Relaxed surfaces of Co4Sn6S3Te3 (R-3)

Miller indices refer to the conventional cell with roughly a = 12.5 Å, c = 15.1 Å. A slab's termination, or an adsorbate's site, needn't be the most stable one. Unless it was free, the lattice is the bulk crystal's, which may come from another functional.

A (10-11) slab (16 Co, 12 S, 24 Sn and 12 Te atoms), relaxed in r2SCAN with the first 32 atoms held:
64
Lattice="8.8231 0 0 -0.1177 8.8223 0 0 0 30.5564" pbc="T T F"
Sn 2.674 1.107 11.55
S 5.769 1.224 11.541
S 2.7 7.36 11.592
Sn 5.796 7.476 11.584
Sn 8.634 2.672 12.793
S 8.583 5.767 12.91
Te 2.833 4.257 12.966
Sn 5.761 4.268 13.107
Co 6.443 1.896 13.643
Co 1.844 6.468 13.61
Co 2.013 2.04 13.756
Co 6.542 6.596 13.774
Sn 4.161 7.124 14.431
Sn 0.954 8.648 14.374
S 7.205 8.689 14.485
Te 4.219 1.239 14.595
Sn 7.068 2.685 15.98
Te 1.182 2.849 15.962
Te 7.17 5.615 15.994
Sn 1.284 5.779 15.975
Te 4.134 7.226 17.36
Sn 4.191 1.34 17.524
S 1.029 8.598 17.471
Sn 7.281 8.639 17.581
Co 1.81 1.868 18.181
Co 6.339 6.424 18.2
Co 6.509 1.997 18.345
Co 1.91 6.568 18.312
Sn 2.591 4.196 18.848
S 8.592 2.698 19.045
Te 5.519 4.208 18.99
Sn 8.541 5.793 19.162
Te 1.564 2.897 6.949
Te 7.293 5.889 7.02
Sn 1.499 5.987 7.102
Sn 7.652 3.139 7.512
Te 4.231 7.381 8.342
Sn 4.336 1.367 8.851
S 1.093 8.693 8.93
Sn 7.462 8.756 9.048
Co 1.975 2.004 9.328
Co 6.458 6.55 9.338
Co 6.661 2.147 9.544
Co 2.053 6.701 9.533
Sn 2.712 4.342 9.956
S 8.764 2.868 10.213
Te 5.636 4.358 10.16
Sn 8.676 5.892 10.293
Sn 2.662 1.051 20.35
S 5.577 1.144 20.28
S 2.604 7.276 20.345
Sn 5.571 7.371 20.342
Sn 8.542 2.616 21.685
Te 2.765 4.134 21.849
S 8.461 5.59 21.79
Sn 5.686 4.127 22.005
Co 1.766 6.401 22.145
Co 6.274 1.645 22.27
Co 6.428 6.529 22.44
Co 1.985 1.906 22.511
S 7.134 8.557 22.792
Sn 0.852 8.532 22.898
Sn 4.034 7.052 23.118
Te 4.124 1.138 23.505

A (10-11) slab (16 Co, 12 S, 24 Sn and 12 Te atoms), relaxed in r2SCAN:
64
Lattice="8.8231 0 0 -0.1177 8.8223 0 0 0 31.928" pbc="T T F"
Te 7.317 6.748 6.906
Sn 1.426 6.827 7.067
Te 4.235 7.342 8.415
Sn 4.343 1.393 8.855
Sn 7.4 8.772 8.898
S 1.142 8.73 8.966
Co 6.427 6.507 9.339
Co 1.947 1.922 9.472
Co 2.063 6.732 9.586
Co 6.629 2.064 9.754
Sn 2.684 4.319 9.879
S 8.757 2.837 10.11
Te 5.634 4.31 10.085
Sn 8.656 5.848 10.209
Sn 5.745 7.413 11.531
Sn 2.764 1.079 11.609
S 5.728 1.204 11.578
S 2.753 7.336 11.634
Sn 8.641 2.757 12.763
Te 2.832 4.263 12.894
S 8.591 5.745 12.859
Sn 5.747 4.283 13.051
Co 6.433 1.908 13.609
Co 1.856 6.468 13.597
Co 2.016 2.058 13.747
Co 6.557 6.594 13.741
Sn 0.94 8.655 14.328
Sn 4.172 7.118 14.4
S 7.207 8.694 14.441
Te 4.22 1.253 14.606
Sn 7.061 2.681 15.968
Te 1.182 2.849 15.953
Te 7.17 5.616 15.975
Sn 1.291 5.783 15.96
Te 4.132 7.212 17.322
Sn 4.18 1.346 17.528
S 1.028 8.593 17.487
Sn 7.295 8.632 17.6
Co 1.795 1.871 18.187
Co 6.337 6.406 18.181
Co 6.497 1.997 18.332
Co 1.919 6.557 18.319
Sn 2.605 4.181 18.877
Te 5.52 4.201 19.034
S 8.585 2.719 19.069
Sn 8.534 5.707 19.165
S 5.599 1.128 20.294
Sn 5.588 7.385 20.319
Sn 2.607 1.051 20.397
S 2.624 7.26 20.35
Sn 8.519 2.617 21.719
Te 2.718 4.154 21.843
S 8.418 5.628 21.818
Sn 5.668 4.145 22.049
Co 1.723 6.401 22.174
Co 6.289 1.732 22.342
Co 6.405 6.543 22.456
Co 1.925 1.957 22.589
Sn 0.834 8.514 23.03
S 7.093 8.557 22.962
Sn 4.009 7.071 23.073
Te 4.117 1.122 23.513
Sn 6.926 1.637 24.862
Te 1.036 1.717 25.022

A (02-21) slab (24 Co, 18 S, 36 Sn and 18 Te atoms), relaxed in r2SCAN:
96
Lattice="12.3942 0 0 -6.0295 10.8288 0 0 0 31.8517" pbc="T T F"
S 0.974 9.493 8.2
S 0.792 5.326 8.367
Co 0.889 7.412 8.578
Sn 1.869 2.564 8.798
Te 9.301 0.795 8.915
Te 7.223 7.87 8.937
Sn -1.524 7.224 8.951
Co -0.162 3.919 9.664
Co -3.082 8.975 9.668
Co 2.609 9.311 9.72
Sn -0.788 9.996 9.995
S -1.957 5.065 10.094
Sn 2.534 6.905 10.267
Te 3.97 3.632 10.635
Sn 7.465 5.296 10.588
Sn 5.131 9.136 10.647
Te 1.992 0.17 10.696
Sn 11.346 1.8 10.726
Sn 7.171 1.891 10.713
Sn 0.851 4.339 11.819
S 2.103 9.706 11.841
Sn -3.006 7.965 11.895
Co 3.048 5.503 12.129
Co 0.138 10.764 12.137
Co -2.872 5.483 12.151
Co 6.335 10.827 12.201
Te 5.303 6.636 12.316
Sn 4.036 1.341 12.499
Te 9.221 3.012 12.458
Sn 2.046 7.489 13.335
S -1.121 9.101 13.318
S 0.806 1.891 13.422
S -0.939 5.452 13.376
S 7.296 9.147 13.432
Sn 4.231 10.759 13.503
Sn 8.144 6.092 14.151
Te 7.036 0.693 14.339
Te 3.043 4.375 14.318
Co -0.146 7.357 14.507
Co 2.763 1.92 14.632
Co 6.073 7.491 14.584
Co 9.194 1.875 14.665
Sn -0.962 2.9 15.039
S 4.107 8.613 14.987
Sn -3.333 10.299 14.976
Sn 4.975 1.977 15.892
Te 8.221 3.789 15.911
Sn 0.831 5.5 15.941
Sn 5.199 5.526 15.911
Te -2.191 7.237 15.94
Sn 1.054 9.049 15.959
Sn 6.991 8.126 16.813
Sn 9.363 0.726 16.875
S 1.922 2.413 16.865
Co 3.266 9.106 17.219
Co -3.164 9.151 17.187
Co -0.043 3.534 17.268
Co 6.175 3.669 17.345
Te 2.986 6.651 17.534
Te -1.007 10.333 17.513
Sn -2.114 4.934 17.701
Sn 1.798 0.267 18.349
S 11.127 1.879 18.42
S 5.223 9.135 18.429
S 7.151 1.924 18.534
Sn 3.984 3.537 18.517
S 6.969 5.574 18.476
Te -3.191 8.014 19.394
Sn 1.993 9.685 19.353
Te 0.727 4.389 19.536
Co 12.089 0.199 19.651
Co 5.892 0.262 19.715
Co 2.981 5.523 19.723
Co 8.901 5.543 19.701
S 3.926 1.32 20.011
Sn 9.036 3.061 19.957
Sn 5.179 6.687 20.032
Sn -1.142 9.135 21.138
Sn 7.077 9.226 21.126
Te 10.067 0.027 21.155
Sn 0.899 1.889 21.205
Te 2.059 7.394 21.216
Sn -1.435 5.73 21.263
Sn 3.496 4.121 21.585
S 7.987 5.961 21.757
Sn 6.818 1.029 21.857
Co 3.421 1.715 22.132
Co 9.111 2.051 22.184
Co 6.191 7.106 22.188
Te -1.194 3.156 22.915
Sn 7.554 3.801 22.9
Te -3.271 10.231 22.937
Sn 4.16 8.462 23.053
Co 5.14 3.614 23.274
S 5.238 5.7 23.484
S 5.055 1.533 23.652

A (01-12) slab (16 Co, 12 S, 24 Sn and 12 Te atoms), relaxed in r2SCAN with the first 26 atoms held:
64
Lattice="8.8231 0 0 0 12.5607 0 0 0 27.7632" pbc="T T F"
Sn 1.284 7.383 11.334
S 8.592 3.033 11.355
Sn 0.954 10.55 12.209
Sn 2.591 4.238 12.267
S 7.205 10.502 12.317
Te 5.519 4.147 12.376
Sn 8.517 1.126 13.082
Co 6.325 12.537 13.143
Co 1.895 0 13.324
Te 4.134 7.44 13.336
Co 6.339 6.28 13.37
Te 4.101 11.401 13.358
Sn 8.541 5.155 13.612
Co 1.91 6.304 13.551
Te 2.716 2.133 14.318
Sn 5.644 2.042 14.427
S 1.029 8.339 14.378
Sn 7.281 8.291 14.485
S 8.465 3.247 15.339
Sn 6.95 11.458 15.361
S 2.583 5.306 15.52
Sn 4.074 9.416 15.515
Te 1.064 11.588 15.463
Sn 5.678 5.395 15.596
Co 1.726 3.254 16.33
Co 1.692 9.33 16.353
Te 4.267 1.179 7.078
Co 6.472 0.132 7.36
Sn 8.796 11.921 7.948
S 1.099 2.42 8.043
Sn 7.431 2.048 8.432
Co 2.033 0.572 8.587
Sn 7.158 5.238 9.022
Te 1.361 5.471 9.129
S 2.926 11.236 9.24
Sn 4.206 2.971 9.389
S 8.685 9.845 9.404
Sn 5.611 11.636 9.391
Co 1.792 3.131 10.069
Co 1.874 9.575 10.227
Co 6.556 3.106 10.398
Co 6.703 9.611 10.433
Sn 2.33 0.858 11.046
Sn 4.228 9.353 11.15
S 5.63 0.938 11.158
Te 7.185 7.261 11.213
Co 6.43 3.211 16.551
Co 6.34 9.307 16.56
Sn 4.051 3.279 17.333
Sn 2.597 7.221 17.308
S 5.404 7.329 17.33
S 8.462 9.076 17.436
Sn 1.14 1.044 17.542
Te 7.038 0.98 17.591
Sn 0.834 4.457 18.254
S 7.163 4.465 18.272
Sn 2.494 10.513 18.456
Te 5.425 10.519 18.674
Co 6.097 6.262 19.042
Sn 8.387 7.237 19.066
Co 1.85 6.354 19.449
Te 3.966 5.049 19.628
Sn 5.372 8.218 20.426
Te 2.433 8.461 20.64

A (01-12) slab (16 Co, 12 S, 24 Sn and 12 Te atoms), relaxed in r2SCAN with the first 26 atoms held:
64
Lattice="8.8231 0 0 0 12.5607 0 0 0 27.7632" pbc="T T F"
Sn 1.284 7.383 11.334
S 8.592 3.033 11.355
Sn 0.954 10.55 12.209
Sn 2.591 4.238 12.267
S 7.205 10.502 12.317
Te 5.519 4.147 12.376
Sn 8.517 1.126 13.082
Co 6.325 12.537 13.143
Co 1.895 0 13.324
Te 4.134 7.44 13.336
Co 6.339 6.28 13.37
Te 4.101 11.401 13.358
Sn 8.541 5.155 13.612
Co 1.91 6.304 13.551
Te 2.716 2.133 14.318
Sn 5.644 2.042 14.427
S 1.029 8.339 14.378
Sn 7.281 8.291 14.485
S 8.465 3.247 15.339
Sn 6.95 11.458 15.361
S 2.583 5.306 15.52
Sn 4.074 9.416 15.515
Te 1.064 11.588 15.463
Sn 5.678 5.395 15.596
Co 1.726 3.254 16.33
Co 1.692 9.33 16.353
Te 4.267 1.179 7.082
Co 6.474 0.134 7.364
S 1.107 2.424 8.035
Sn 8.793 11.92 7.967
Sn 7.433 2.053 8.423
Co 2.033 0.583 8.609
Sn 7.188 5.225 9.041
Te 1.387 5.468 9.133
S 2.919 11.233 9.229
Sn 4.213 2.976 9.373
S 8.684 9.832 9.399
Sn 5.614 11.621 9.382
Co 1.8 3.119 10.061
Co 1.873 9.574 10.226
Co 6.558 3.103 10.398
Co 6.699 9.608 10.436
Sn 2.368 0.864 11.062
Sn 4.229 9.348 11.14
S 5.614 0.929 11.158
Te 7.179 7.259 11.203
Co 6.429 3.216 16.55
Co 6.345 9.3 16.563
Sn 4.05 3.277 17.328
Sn 2.592 7.226 17.304
S 5.41 7.321 17.321
S 8.464 9.061 17.434
Sn 1.126 1.054 17.542
Te 7.028 0.983 17.591
Sn 0.838 4.471 18.249
S 7.158 4.477 18.268
Sn 2.445 10.534 18.469
Te 5.402 10.531 18.661
Co 6.094 6.258 19.063
Sn 8.385 7.238 19.086
Co 1.861 6.361 19.455
Te 3.967 5.034 19.638
Sn 5.285 8.228 20.347
Te 2.393 8.451 20.688

A (11-20) slab (16 Co, 12 S, 24 Sn and 12 Te atoms), relaxed in r2SCAN with the first 31 atoms held:
64
Lattice="8.8231 0 0 -0.2355 12.392 0 0 0 27.9344" pbc="T T F"
S 2.818 5.271 11.25
Te 1.182 11.409 11.249
Sn -0.047 3.363 11.401
Te 4.219 9.305 11.436
Sn 7.068 11.307 11.378
Sn 2.826 2.018 12.317
Sn 1.072 8.156 12.287
S 7.323 8.263 12.335
Te 5.754 2.127 12.408
S 8.701 5.09 13.309
Co 1.961 6.081 13.302
Co 6.66 6.288 13.325
Sn 4.279 7.126 13.411
Sn 4.191 11.462 13.42
Co 6.744 0.115 13.53
S 0.005 1.106 13.523
Co 1.81 12.3 13.506
Te 2.951 4.069 14.423
Sn 5.879 4.178 14.514
S 1.147 10.325 14.497
Sn 7.398 10.432 14.545
Sn 8.752 2.833 15.43
Te 4.251 9.283 15.396
Sn 1.402 7.281 15.453
S 5.887 0.925 15.582
Te 7.288 7.179 15.583
Sn 2.792 0.849 15.671
Co 2.027 9.498 16.532
Co 6.56 2.894 16.579
Co 2.131 3.075 16.556
Co 6.457 9.317 16.556
S 0.147 6.999 7.187
Sn 4.597 5.623 7.33
Co 1.969 5.962 7.415
Co 7.022 6.721 7.956
S 1.327 4.191 8.341
Sn 7.644 4.511 8.612
Te 4.422 3.131 8.872
Sn 1.482 1.127 9.051
Te 7.338 0.928 9.191
Sn 8.628 8.866 9.158
Sn 2.728 7.094 9.418
S 5.642 7.156 9.505
Co 2.163 3.365 10.23
Co 6.56 3.107 10.283
Co 1.994 9.248 10.342
Co 6.488 8.955 10.453
Sn 5.726 5.236 11.266
Sn 5.66 11.509 17.365
S 2.769 11.412 17.466
Sn 8.631 9.81 17.575
Sn 7.235 5.107 17.699
Te 1.368 5.275 17.661
Te 4.357 3.264 17.841
Sn 1.193 1.701 18.383
S 7.487 1.861 18.39
Sn 2.686 8.349 18.687
Te 5.685 8.27 18.785
Co 6.767 0.099 19.414
Co 1.929 12.067 19.373
Sn 4.372 0.937 19.517
S 8.535 11.372 19.506
Sn 5.431 10.535 20.574
Te 2.621 10.276 21.014

A (10-11) slab (32 Co, 24 S, 48 Sn and 24 Te atoms), relaxed in r2SCAN:
128
Lattice="8.8231 0 0 -0.2355 17.6446 0 0 0 31.9553" pbc="T T F"
Te 1.474 11.727 6.966
Te 7.171 14.697 7.005
Sn 1.384 14.818 7.104
Sn 7.542 11.947 7.504
Te 4.092 16.219 8.314
Te 4.256 7.325 8.452
Sn 4.321 1.426 8.809
Sn 4.234 10.187 8.869
S 1.117 8.685 9.077
Sn 7.449 8.721 9.081
S 0.974 17.57 9.051
Sn 7.272 17.615 9.067
Co 1.864 10.808 9.336
Co 6.309 15.36 9.301
Co 6.392 6.563 9.45
Co 1.923 1.935 9.492
Co 6.561 10.956 9.546
Co 1.925 15.566 9.536
Co 2.098 6.797 9.67
Co 6.582 2.083 9.804
Sn 2.677 4.325 9.902
Sn 2.577 13.176 9.932
S 8.715 2.885 10.121
Te 5.597 4.341 10.096
Te 5.501 13.162 10.129
Sn 8.659 5.822 10.239
S 8.644 11.706 10.217
Sn 8.534 14.742 10.255
S 5.709 10.045 11.537
Sn 5.55 16.221 11.542
Sn 2.804 1.095 11.595
S 5.701 1.194 11.603
Sn 5.688 7.434 11.614
Sn 2.504 9.932 11.571
S 2.67 16.152 11.61
S 2.777 7.342 11.668
Sn 8.637 2.715 12.749
Sn 8.512 11.615 12.838
Te 2.829 4.256 12.898
S 8.589 5.775 12.855
Te 2.716 13.079 12.931
S 8.472 14.572 12.882
Sn 5.75 4.276 13.084
Sn 5.623 13.098 13.084
Co 6.43 1.899 13.628
Co 1.863 6.471 13.607
Co 6.327 10.732 13.629
Co 1.742 15.288 13.602
Co 2.015 2.051 13.747
Co 6.424 15.408 13.746
Co 6.545 6.597 13.779
Co 1.881 10.874 13.758
Sn 0.815 17.477 14.284
Sn 0.943 8.646 14.379
Sn 4.051 15.947 14.426
S 7.089 17.513 14.42
Sn 4.167 7.1 14.475
S 7.204 8.692 14.491
Te 4.216 1.252 14.62
Te 4.101 10.056 14.566
Sn 7.068 2.654 15.982
Te 1.184 2.833 15.961
Te 7.178 5.602 15.988
Sn 1.294 5.759 15.968
Sn 6.941 11.528 15.987
Te 1.057 11.684 15.968
Te 7.051 14.454 15.995
Sn 1.166 14.633 15.973
Te 4.018 16.035 17.335
Te 4.134 7.23 17.389
Sn 4.184 1.34 17.529
S 1.03 8.594 17.464
Sn 4.067 10.186 17.48
S 0.91 17.419 17.535
Sn 7.292 8.641 17.576
Sn 7.184 17.454 17.672
Co 1.811 1.879 18.209
Co 6.353 6.412 18.197
Co 1.689 10.689 18.176
Co 6.22 15.235 18.209
Co 1.907 6.555 18.327
Co 6.371 10.815 18.349
Co 1.804 15.388 18.327
Co 6.493 1.999 18.353
Sn 2.612 4.188 18.871
Sn 2.484 13.011 18.872
Te 5.518 4.207 19.024
S 8.586 2.715 19.073
Sn 8.546 5.672 19.117
S 8.469 11.512 19.1
Te 5.405 13.031 19.057
Sn 8.42 14.571 19.207
S 5.565 1.135 20.345
Sn 2.546 9.853 20.342
S 5.457 9.945 20.287
Sn 2.684 1.066 20.413
S 2.525 7.242 20.418
Sn 5.73 7.355 20.385
S 2.534 16.092 20.352
Sn 5.43 16.192 20.36
Sn 8.524 2.545 21.7
S 8.414 5.58 21.738
Sn 8.399 11.464 21.716
Te 2.734 4.125 21.826
S 8.342 14.402 21.834
Te 2.638 12.946 21.86
Sn 5.658 4.111 22.024
Sn 5.557 12.962 22.053
Co 1.653 15.204 22.151
Co 6.137 10.49 22.285
Co 6.309 1.72 22.419
Co 1.673 6.331 22.409
Co 1.842 10.723 22.505
Co 6.311 15.351 22.463
Co 6.37 6.479 22.619
Co 1.925 1.927 22.655
Sn 0.785 8.566 22.874
S 7.117 8.601 22.878
Sn 0.727 17.316 22.888
S 7.025 17.362 22.904
Sn 4 7.1 23.086
Sn 3.914 15.861 23.146
Te 3.978 9.962 23.503
Te 4.142 1.067 23.641
Sn 0.693 5.34 24.451
Sn 6.851 2.469 24.852
Te 1.064 2.589 24.951
Te 6.761 5.56 24.989
